Relaxed crystal structures

SrGeOSe2 (P212121), relaxed in r2SCAN:
{"group": "P2_12_12_1", "cell": {"a": 4.696, "b": 8.379, "c": 12.666}, "sites": [["Sr", "4a", 0.0819, 0.0668, 0.146], ["Ge", "4a", 0.2327, 0.3394, 0.567], ["O", "4a", 0.0208, 0.8198, 0.0385], ["Se", "4a", 0.0779, 0.2503, 0.7296], ["Se", "4a", 0.0794, 0.4129, 0.0322]]}

SrHgGeSe4 (Ama2), relaxed in r2SCAN:
{"group": "Ama2", "cell": {"a": 10.944, "b": 10.855, "c": 6.717}, "sites": [["Sr", "4a", 0, 0, 0], ["Hg", "4b", 0.25, 0.1647, 0.441], ["Ge", "4b", 0.25, 0.2816, -0.0149], ["Se", "8c", 0.0776, 0.2692, 0.1991], ["Se", "4b", 0.25, 0.0911, 0.8042], ["Se", "4b", 0.25, 0.4348, 0.7415]]}

Rb2SrGeSe4 (P21212), relaxed in r2SCAN:
{"group": "P2_12_12", "cell": {"a": 7.972, "b": 7.646, "c": 9.264}, "sites": [["Sr", "2a", 0, 0, 0.3755], ["Ge", "2b", 0, 0.5, 0.3139], ["Rb", "4c", 0.4425, 0.2443, 0.1948], ["Se", "4c", 0.1819, 0.3429, 0.4687], ["Se", "4c", 0.1309, 0.7094, 0.1629]]}

Rb2SrGeO4 (P21/m), relaxed in r2SCAN:
{"group": "P2_1/m", "cell": {"a": 6.015, "b": 6.023, "c": 8.406, "beta": 86.24}, "sites": [["Sr", "2e", 0.6847, 0.25, 0.0073], ["Ge", "2e", 0.2578, 0.25, 0.2517], ["Rb", "2e", 0.714, 0.25, 0.4988], ["Rb", "2e", 0.1877, 0.25, 0.7688], ["O", "2e", 0.0165, 0.25, 0.1428], ["O", "2e", 0.2037, 0.25, 0.4569], ["O", "4f", 0.4282, 0.0196, 0.1885]]}

SrPbGeSe4 (Ama2), relaxed in r2SCAN:
{"group": "Ama2", "cell": {"a": 10.473, "b": 10.477, "c": 7.465}, "sites": [["Sr", "4a", 0, 0, 0], ["Pb", "4b", 0.25, 0.1877, 0.4333], ["Ge", "4b", 0.25, 0.2791, 0.9744], ["Se", "8c", 0.064, 0.2822, 0.1552], ["Se", "4b", 0.25, 0.0831, 0.8177], ["Se", "4b", 0.25, 0.4426, 0.7539]]}

SrPbGeS4 (Ama2), relaxed in PBEsol:
{"group": "Ama2", "cell": {"a": 9.784, "b": 9.918, "c": 7.106}, "sites": [["Sr", "4a", 0, 0, 0], ["Pb", "4b", 0.25, 0.1906, 0.4425], ["Ge", "4b", 0.25, 0.2812, 0.9721], ["S", "8c", 0.0623, 0.2843, 0.1498], ["S", "4b", 0.25, 0.0852, 0.8182], ["S", "4b", 0.25, 0.4446, 0.7547]]}

Sr2GeTeSe3 (Ama2), relaxed in r2SCAN:
{"group": "Ama2", "cell": {"a": 10.555, "b": 11.177, "c": 7.575}, "sites": [["Sr", "4a", 0, 0, 0], ["Sr", "4b", 0.25, 0.1942, 0.47], ["Ge", "4b", 0.25, 0.2635, 0.993], ["Se", "8c", 0.0649, 0.2659, 0.1682], ["Se", "4b", 0.25, 0.0791, 0.8307], ["Te", "4b", 0.25, 0.4307, 0.7591]]}

Sr2GeSe4 (Ama2), relaxed in PBEsol:
{"group": "Ama2", "cell": {"a": 10.246, "b": 10.463, "c": 7.362}, "sites": [["Sr", "4a", 0, 0, 0], ["Sr", "4b", 0.25, 0.192, 0.4456], ["Ge", "4b", 0.25, 0.2752, 0.965], ["Se", "8c", 0.059, 0.2821, 0.147], ["Se", "4b", 0.25, 0.074, 0.8122], ["Se", "4b", 0.25, 0.4312, 0.7298]]}
